Relaxed structures from a DFT study of interstitial H in amorphous In-Zn oxide (In:Zn = 1:3)

They can include metastable forms and reference structures, such as a clean host or a free molecule. Learned potentials proposed many of the starting structures, and made any amorphous part.

A periodic cell (HIn18O81Zn54, charge -1), relaxed in HSE06:
154
Lattice="12.2725 0 0 0 12.2725 0 0 0 12.2725" pbc="T T T"
Zn 2.035 0.502 0.035
O 0.261 9.106 0.164
O 6.939 1.776 0.266
Zn 2.309 9.303 0.294
Zn 3.22 3.125 0.402
O 12.25 12.117 0.363
In 9.028 1.606 0.45
O 4.749 6.795 0.631
O 9.376 10.241 0.616
Zn 5.391 4.942 0.661
O 10.9 2.51 0.842
In 10.547 4.554 0.799
Zn 9.095 8.177 0.775
O 0.368 4.571 1.134
O 7.258 5.238 1.244
O 1.985 7.443 1.293
O 2.008 1.907 1.434
O 3.925 9.614 1.509
Zn 5.268 11.091 1.474
H 10.467 7.769 1.735
Zn 5.721 2.122 1.778
O 4.494 3.636 1.818
Zn 11.948 8.589 1.984
Zn 0.286 2.676 2.058
O 9.066 0.534 2.209
Zn 1.082 5.935 2.319
O 7.07 10.787 2.339
Zn 0.189 11.835 2.335
Zn 7.037 6.726 2.388
In 3.792 7.476 2.44
O 4.915 0.42 2.545
Zn 9.437 10.799 2.493
O 8.323 8.169 2.7
O 9.956 4.753 2.789
Zn 3.064 1.096 2.892
Zn 7.993 4.209 2.87
O 11.402 10.26 2.939
Zn 7.313 0.368 3.084
O 11.999 1.225 3.22
O 7.123 2.534 3.161
O 2.81 5.746 3.181
Zn 3.256 10.216 3.23
O 2.037 11.681 3.219
O 12.098 7.084 3.336
O 5.654 7.497 3.491
In 9.856 6.861 3.583
In 6.744 9.325 3.74
Zn 10.159 0.891 3.816
In 3.749 4.156 3.888
O 2.77 8.479 4.022
O 7.956 5.79 4.083
O 3.828 2.142 4.42
O 0.526 3.666 4.386
Zn 10.904 4.004 4.358
O 4.862 10.116 4.514
O 9.378 11.399 4.495
Zn 1.077 7.844 4.641
Zn 4.852 12.067 4.748
O 6.681 0.391 4.936
O 5.543 4.519 4.851
Zn 0.118 1.829 5.112
In 6.206 2.513 5.081
Zn 6.242 6.321 5.138
Zn 1.573 11.427 5.124
O 10.295 2.276 5.183
O 10.223 8.191 5.201
In 11.002 10.267 5.232
Zn 3.863 8.626 5.561
O 0.739 9.601 5.577
O 12.094 12.112 5.599
O 10.34 5.294 5.713
O 7.515 9.486 5.685
Zn 1.086 4.743 5.923
Zn 8.427 4.924 5.872
Zn 7.978 11.458 5.913
O 3.25 12.192 5.921
O 2.995 4.302 5.989
O 0.953 6.698 6.226
Zn 11.358 6.962 6.247
O 7.699 3.203 6.418
O 5.044 7.342 6.424
In 3.226 2.252 6.553
O 7.664 6.49 6.719
O 1.194 1.891 6.912
O 5.252 1.865 6.948
Zn 4.051 5.603 6.921
In 8.895 8.271 6.906
Zn 6.058 9.039 6.906
In 9.422 2.063 7.039
O 10.135 10.012 7.347
O 3.325 9.187 7.442
Zn 1.3 9.369 7.393
Zn 0.179 0.178 7.463
O 8.281 0.305 7.534
O 5.787 10.9 7.578
In 3.666 11.259 7.717
O 0.214 4.569 7.789
Zn 10.568 5.036 7.79
Zn 6.422 3.139 8.002
O 10.379 7.034 8.003
Zn 6.302 0.517 8.078
O 5.496 4.787 8.118
O 1.554 11.235 8.14
O 10.942 1.121 8.213
O 9.464 3.64 8.428
Zn 0.937 6.335 8.446
O 7.343 8.524 8.449
O 2.918 6.127 8.529
In 6.798 6.384 8.626
In 0.767 2.808 8.799
O 2.961 3.066 8.809
O 0.642 8.329 8.828
Zn 11.119 9.141 8.808
In 9.651 11.93 9.136
In 3.644 7.999 9.188
Zn 6.514 10.226 9.298
O 4.314 0.013 9.384
O 6.619 1.87 9.537
In 4.065 4.732 9.766
O 11.468 10.98 9.847
Zn 3.229 1.531 9.926
O 5.185 6.736 9.945
O 8.305 6.345 10.035
Zn 1.115 11.459 10.019
Zn 9.984 2.958 10.11
O 4.989 9.366 10.148
O 8.178 10.747 10.1
Zn 8.416 8.527 10.2
O 1.258 1.151 10.291
Zn 10.365 6.623 10.308
O 0.013 6.16 10.383
O 11.915 3.264 10.528
O 10.323 8.61 10.542
Zn 0.585 7.961 10.843
O 9.856 1.03 10.868
Zn 4.201 10.938 10.915
Zn 7.064 3.115 10.993
O 2.571 8.032 10.96
Zn 5.7 0.946 11.193
O 5.54 4.21 11.155
Zn 0.708 4.674 11.412
Zn 11.798 1.458 11.52
O 2.689 4.659 11.489
Zn 5.632 7.889 11.495
O 2.389 11.02 11.496
O 8.859 3.632 11.617
O 3.88 1.512 11.75
Zn 8.081 5.55 11.762
In 11.107 10.462 11.815
O 7.428 8.483 11.936
O 5.86 11.395 11.913
Zn 2.906 6.498 12.116
Zn 7.6 10.522 12.066
O 9.846 6.289 12.269

A periodic cell (HIn18O81Zn54, charge -1), relaxed in r2SCAN:
154
Lattice="12.2725 0 0 0 12.2725 0 0 0 12.2725" pbc="T T T"
Zn 1.987 0.472 0.051
O 0.298 9.079 0.136
O 6.88 1.822 0.238
Zn 2.325 9.267 0.298
Zn 3.146 3.146 0.419
O 12.244 12.11 0.381
In 9.022 1.75 0.455
O 4.772 6.759 0.621
O 9.373 10.311 0.61
O 10.907 2.65 0.773
In 10.708 4.911 0.821
Zn 5.476 4.954 0.84
Zn 8.947 8.341 0.876
O 0.519 4.558 1.15
O 7.365 5.294 1.224
O 2.032 7.41 1.28
O 1.991 1.887 1.419
O 10.388 7.201 1.395
O 3.949 9.595 1.493
Zn 5.256 11.091 1.465
Zn 5.676 2.089 1.755
O 4.471 3.644 1.813
Zn 11.939 8.427 1.894
Zn 0.229 2.664 1.993
O 9.081 0.589 2.185
O 7.071 10.842 2.295
Zn 0.171 11.766 2.341
Zn 1.158 5.917 2.362
Zn 7.131 6.767 2.41
In 3.845 7.485 2.438
O 4.876 0.414 2.531
Zn 9.447 10.831 2.492
Zn 8.108 4.174 2.831
O 10.031 4.664 2.818
O 8.341 8.281 2.792
Zn 3.025 1.087 2.881
O 11.383 10.159 2.877
Zn 7.341 0.408 3.056
O 7.095 2.572 3.117
O 12.012 1.2 3.178
Zn 3.276 10.225 3.22
O 2.026 11.66 3.201
O 2.856 5.795 3.27
O 12.177 7.069 3.367
In 9.921 6.83 3.505
O 5.709 7.511 3.487
Zn 10.169 0.901 3.792
In 6.765 9.391 3.755
In 3.717 4.136 3.921
O 2.827 8.493 4.028
O 7.99 5.773 4.053
Zn 11.009 3.966 4.333
O 3.857 2.111 4.401
O 0.633 3.634 4.379
O 4.882 10.142 4.509
O 9.389 11.399 4.466
Zn 1.15 7.825 4.643
Zn 4.861 12.099 4.704
O 6.71 0.394 4.907
O 5.505 4.56 4.948
Zn 0.176 1.778 5.059
In 6.207 2.526 5.05
Zn 6.312 6.341 5.11
Zn 1.599 11.382 5.115
O 10.358 2.256 5.17
O 10.245 8.144 5.181
In 11.021 10.208 5.164
O 12.093 12.057 5.538
Zn 3.925 8.621 5.562
O 0.78 9.57 5.563
O 10.405 5.243 5.694
O 7.542 9.509 5.719
Zn 8.488 4.908 5.825
Zn 1.123 4.714 5.933
Zn 8.01 11.472 5.908
O 3.266 12.171 5.906
O 3.016 4.255 6.032
O 0.996 6.677 6.247
Zn 11.399 6.93 6.191
O 7.726 3.201 6.374
O 5.114 7.337 6.427
In 3.225 2.179 6.546
O 7.721 6.449 6.726
O 1.183 1.8 6.841
Zn 4.203 5.547 6.813
O 5.28 1.845 6.923
In 8.934 8.268 6.896
Zn 6.099 9.024 6.938
In 9.456 2.059 7.011
O 10.183 10.001 7.313
Zn 0.169 0.079 7.403
O 3.357 9.144 7.438
Zn 1.329 9.303 7.372
O 8.306 0.313 7.543
O 5.817 10.886 7.598
Zn 10.625 4.956 7.71
In 3.679 11.222 7.71
O 0.26 4.519 7.775
Zn 6.464 3.131 7.943
O 10.403 6.965 7.968
Zn 6.307 0.502 8.057
O 1.554 11.184 8.127
O 11.026 1.149 8.199
O 5.519 4.761 8.18
O 9.457 3.64 8.407
Zn 0.972 6.316 8.397
O 2.972 6.112 8.457
O 7.404 8.498 8.483
In 0.652 2.659 8.728
O 2.904 2.931 8.735
In 6.923 6.351 8.662
O 0.65 8.302 8.819
Zn 11.169 9.212 8.798
In 3.729 7.938 9.185
In 9.669 11.987 9.177
Zn 6.553 10.22 9.314
O 4.295 12.239 9.404
O 6.514 1.873 9.504
In 3.879 4.587 9.615
O 11.474 10.981 9.837
Zn 3.169 1.449 9.937
Zn 10.434 6.618 9.991
O 5.327 6.677 10.028
Zn 1.13 11.415 10.01
Zn 10.006 3.012 10.114
O 5.032 9.329 10.147
O 8.204 10.755 10.118
O 8.434 6.378 10.165
O 1.234 1.092 10.316
O 0.028 6.142 10.348
Zn 8.47 8.575 10.265
O 11.928 3.231 10.478
O 10.385 8.56 10.522
H 5.705 5.336 10.798
Zn 0.607 7.939 10.825
O 9.861 1.053 10.871
Zn 6.997 3.096 10.909
O 2.612 7.992 10.941
Zn 4.191 10.877 10.91
O 5.55 4.4 11.135
Zn 5.657 0.932 11.175
Zn 0.673 4.628 11.382
O 2.682 4.626 11.415
O 8.727 3.579 11.464
O 2.392 11 11.511
Zn 11.777 1.48 11.565
Zn 5.655 7.924 11.553
O 3.891 1.607 11.721
In 11.131 10.445 11.824
Zn 8.483 5.489 11.866
O 5.832 11.405 11.896
O 7.414 8.585 11.959
Zn 2.92 6.447 12.1
Zn 7.603 10.64 12.085

A periodic cell (HIn18O81Zn54, charge -1), relaxed in HSE06:
154
Lattice="12.2725 0 0 0 12.2725 0 0 0 12.2725" pbc="T T T"
Zn 1.988 0.471 0.021
O 0.297 9.085 0.138
O 6.877 1.809 0.249
Zn 2.33 9.264 0.291
In 9.018 1.754 0.449
Zn 3.156 3.136 0.414
O 12.251 12.103 0.373
O 4.778 6.767 0.625
O 9.378 10.339 0.597
O 10.896 2.64 0.758
In 10.703 4.929 0.829
Zn 5.475 4.957 0.828
Zn 8.943 8.377 0.894
O 0.501 4.566 1.147
O 7.354 5.291 1.227
O 2.044 7.412 1.275
O 1.989 1.879 1.403
O 10.386 7.26 1.436
O 3.957 9.598 1.498
Zn 5.282 11.09 1.476
Zn 5.686 2.093 1.779
O 4.479 3.64 1.801
Zn 11.931 8.449 1.91
Zn 0.218 2.65 1.96
O 9.079 0.608 2.186
O 7.076 10.841 2.34
Zn 0.177 11.78 2.342
Zn 1.16 5.924 2.358
Zn 7.122 6.761 2.415
In 3.841 7.482 2.435
O 4.876 0.411 2.543
Zn 9.44 10.852 2.486
Zn 8.107 4.192 2.825
O 10.039 4.681 2.83
O 8.309 8.28 2.795
Zn 3.018 1.083 2.875
O 11.376 10.182 2.884
Zn 7.354 0.409 3.078
O 7.104 2.576 3.133
O 12.015 1.212 3.181
O 2.879 5.771 3.232
Zn 3.279 10.211 3.219
O 2.032 11.65 3.205
O 12.187 7.072 3.371
In 9.914 6.844 3.493
O 5.695 7.509 3.486
Zn 10.179 0.903 3.797
In 6.755 9.378 3.765
In 3.739 4.141 3.921
O 2.828 8.479 4.026
O 7.997 5.782 4.061
O 3.823 2.124 4.393
O 0.617 3.64 4.422
Zn 10.999 3.973 4.352
O 4.883 10.136 4.517
O 9.399 11.405 4.474
Zn 1.145 7.83 4.65
Zn 4.87 12.095 4.705
O 6.712 0.404 4.925
O 5.524 4.542 4.927
Zn 0.163 1.79 5.071
In 6.23 2.529 5.058
Zn 6.304 6.334 5.105
Zn 1.596 11.386 5.114
O 10.343 2.253 5.184
O 10.241 8.135 5.166
In 11.021 10.208 5.163
O 12.096 12.059 5.535
Zn 3.922 8.617 5.559
O 0.772 9.574 5.564
O 10.398 5.229 5.724
O 7.549 9.5 5.712
Zn 8.483 4.915 5.839
Zn 8.022 11.467 5.911
O 3.272 12.169 5.908
O 3.038 4.266 6.029
Zn 1.139 4.722 5.952
Zn 11.384 6.919 6.189
O 0.985 6.686 6.256
O 7.724 3.201 6.393
O 5.112 7.338 6.419
In 3.223 2.191 6.524
O 7.71 6.455 6.736
Zn 4.195 5.564 6.843
O 1.199 1.802 6.86
O 5.267 1.853 6.904
In 8.94 8.253 6.884
Zn 6.114 9.018 6.932
In 9.454 2.055 7.021
O 10.191 9.967 7.284
Zn 0.168 0.082 7.399
O 3.365 9.139 7.45
Zn 1.336 9.302 7.373
O 8.311 0.316 7.549
O 5.811 10.882 7.59
Zn 10.648 4.944 7.718
In 3.676 11.212 7.696
O 0.283 4.518 7.793
Zn 6.433 3.131 7.94
Zn 6.301 0.503 8.04
O 10.4 6.957 7.972
O 1.556 11.182 8.117
O 11.012 1.128 8.197
O 5.518 4.772 8.197
O 9.487 3.622 8.404
Zn 0.969 6.33 8.41
O 2.978 6.122 8.475
O 7.412 8.493 8.474
In 0.676 2.665 8.732
O 2.916 2.941 8.739
In 6.924 6.356 8.667
O 0.638 8.318 8.821
Zn 11.152 9.21 8.801
In 3.737 7.941 9.195
In 9.666 12.004 9.193
Zn 6.552 10.205 9.295
O 4.281 12.219 9.382
O 6.48 1.866 9.498
In 3.868 4.591 9.619
O 11.457 10.981 9.848
Zn 3.177 1.438 9.914
Zn 10.435 6.622 10.011
O 5.332 6.686 10.021
Zn 1.125 11.411 9.997
Zn 10.013 3.018 10.127
O 5.033 9.326 10.142
O 8.201 10.764 10.088
O 8.417 6.364 10.158
O 1.24 1.085 10.298
O 0.038 6.147 10.347
Zn 8.468 8.548 10.259
O 11.942 3.218 10.466
O 10.378 8.561 10.523
H 5.699 5.337 10.784
Zn 0.61 7.943 10.824
O 9.852 1.042 10.88
Zn 6.962 3.08 10.91
O 2.616 7.989 10.934
Zn 4.195 10.879 10.899
O 5.535 4.409 11.119
Zn 5.653 0.921 11.194
O 8.693 3.539 11.44
Zn 0.666 4.627 11.382
O 2.683 4.629 11.414
O 2.395 10.991 11.496
Zn 11.764 1.467 11.555
Zn 5.665 7.923 11.551
O 3.883 1.598 11.702
In 11.139 10.444 11.828
Zn 8.523 5.454 11.862
O 7.423 8.592 11.949
O 5.834 11.394 11.901
Zn 7.617 10.64 12.033
Zn 2.934 6.452 12.098

A periodic cell (In18O81Zn54), relaxed in r2SCAN:
153
Lattice="12.2725 0 0 0 12.2725 0 0 0 12.2725" pbc="T T T"
Zn 2.061 0.534 0.1
O 0.24 9.111 0.133
O 6.978 1.862 0.238
O 9.89 6.453 0.182
Zn 2.329 9.339 0.277
Zn 3.199 3.156 0.447
O 12.259 12.129 0.388
In 9.045 1.617 0.485
O 4.687 6.818 0.623
Zn 5.392 4.994 0.659
Zn 9.071 8.164 0.748
O 9.388 10.162 0.665
In 10.544 4.571 0.825
O 10.922 2.506 0.89
O 0.374 4.568 1.147
O 7.264 5.262 1.261
O 1.927 7.512 1.349
Zn 5.229 11.097 1.439
O 2.037 1.917 1.51
O 3.915 9.628 1.52
Zn 5.739 2.216 1.715
O 4.489 3.706 1.834
Zn 12.24 8.627 1.977
Zn 0.305 2.682 2.145
O 8.99 0.482 2.217
Zn 1.078 5.914 2.321
O 7.054 10.706 2.269
O 5.025 0.487 2.416
Zn 7.147 6.748 2.42
Zn 0.219 11.83 2.354
In 3.809 7.502 2.454
Zn 9.467 10.759 2.524
O 8.591 8.093 2.672
O 9.94 4.706 2.823
Zn 3.188 1.073 2.924
Zn 7.99 4.196 2.893
O 11.467 10.206 2.911
Zn 7.167 0.345 3.005
O 11.957 1.186 3.238
O 7.108 2.545 3.158
O 2.779 5.786 3.214
O 11.987 7.128 3.195
O 2.076 11.71 3.246
Zn 3.298 10.252 3.27
O 5.729 7.527 3.46
Zn 10.093 0.892 3.791
In 9.886 6.747 3.77
In 6.767 9.347 3.76
In 3.724 4.165 3.9
O 2.759 8.498 4.021
O 7.923 5.775 4.121
O 0.522 3.63 4.335
O 3.892 2.139 4.444
Zn 10.889 3.944 4.377
O 9.398 11.354 4.483
Zn 1.045 7.835 4.581
O 4.865 10.095 4.562
O 6.7 0.349 4.922
O 5.503 4.546 4.913
Zn 0.114 1.778 5.115
In 6.165 2.5 5.063
Zn 1.597 11.419 5.143
Zn 4.938 11.954 5.117
O 10.29 2.24 5.192
Zn 6.241 6.326 5.163
In 11.026 10.254 5.246
O 10.268 8.197 5.293
Zn 3.814 8.598 5.592
O 0.764 9.579 5.57
O 12.112 12.083 5.632
O 10.333 5.342 5.656
O 7.521 9.486 5.705
Zn 1.059 4.718 5.894
Zn 8.413 4.904 5.911
Zn 8.021 11.461 5.918
O 2.958 4.288 5.998
O 3.236 12.188 6.008
O 0.964 6.672 6.127
O 7.684 3.19 6.406
Zn 11.409 6.993 6.369
O 5.039 7.34 6.424
In 3.223 2.243 6.59
O 7.68 6.482 6.757
O 1.168 1.882 6.9
Zn 4.064 5.572 6.904
Zn 6.034 9.036 6.917
O 5.263 1.836 6.966
In 8.891 8.289 6.96
In 9.402 2.058 7.054
O 3.294 9.175 7.449
Zn 1.275 9.348 7.395
O 10.119 10.058 7.408
Zn 0.172 0.164 7.496
O 8.262 0.292 7.549
O 5.755 10.906 7.568
O 0.175 4.578 7.77
Zn 10.528 5.048 7.819
In 3.626 11.238 7.826
Zn 6.429 3.141 8.003
O 10.364 7.02 8.048
Zn 6.289 0.52 8.143
O 5.496 4.788 8.127
O 10.954 1.154 8.235
O 1.518 11.204 8.196
O 9.42 3.657 8.443
O 2.904 6.113 8.526
Zn 0.936 6.281 8.491
O 7.321 8.537 8.479
In 6.813 6.379 8.674
In 0.724 2.79 8.793
O 2.942 3.071 8.803
O 0.624 8.275 8.811
Zn 11.138 9.184 8.836
In 9.645 11.927 9.144
In 3.628 7.991 9.196
Zn 6.502 10.254 9.319
O 4.35 0.071 9.418
O 6.663 1.912 9.555
In 4.063 4.732 9.782
O 11.477 10.995 9.859
Zn 3.226 1.575 9.965
O 5.18 6.747 9.969
Zn 9.979 2.965 10.116
O 8.346 6.377 10.102
O 4.954 9.402 10.146
O 8.167 10.751 10.146
Zn 1.107 11.49 10.076
Zn 8.403 8.594 10.227
O 1.262 1.173 10.322
Zn 10.355 6.651 10.322
O 12.249 6.15 10.414
O 11.898 3.275 10.541
O 10.316 8.631 10.551
Zn 0.56 7.96 10.835
O 9.867 1.049 10.885
Zn 4.216 10.987 10.944
Zn 7.127 3.198 10.984
O 2.541 8.042 10.98
Zn 5.72 1.013 11.204
O 5.557 4.227 11.171
Zn 0.7 4.657 11.426
O 2.673 4.676 11.514
Zn 5.595 7.916 11.508
O 2.403 11.062 11.532
Zn 11.817 1.488 11.565
O 8.932 3.737 11.647
O 3.888 1.56 11.78
Zn 8.109 5.634 11.833
In 11.089 10.498 11.833
O 5.881 11.446 11.902
O 7.379 8.504 11.951
Zn 2.838 6.513 12.151
Zn 7.581 10.526 12.151
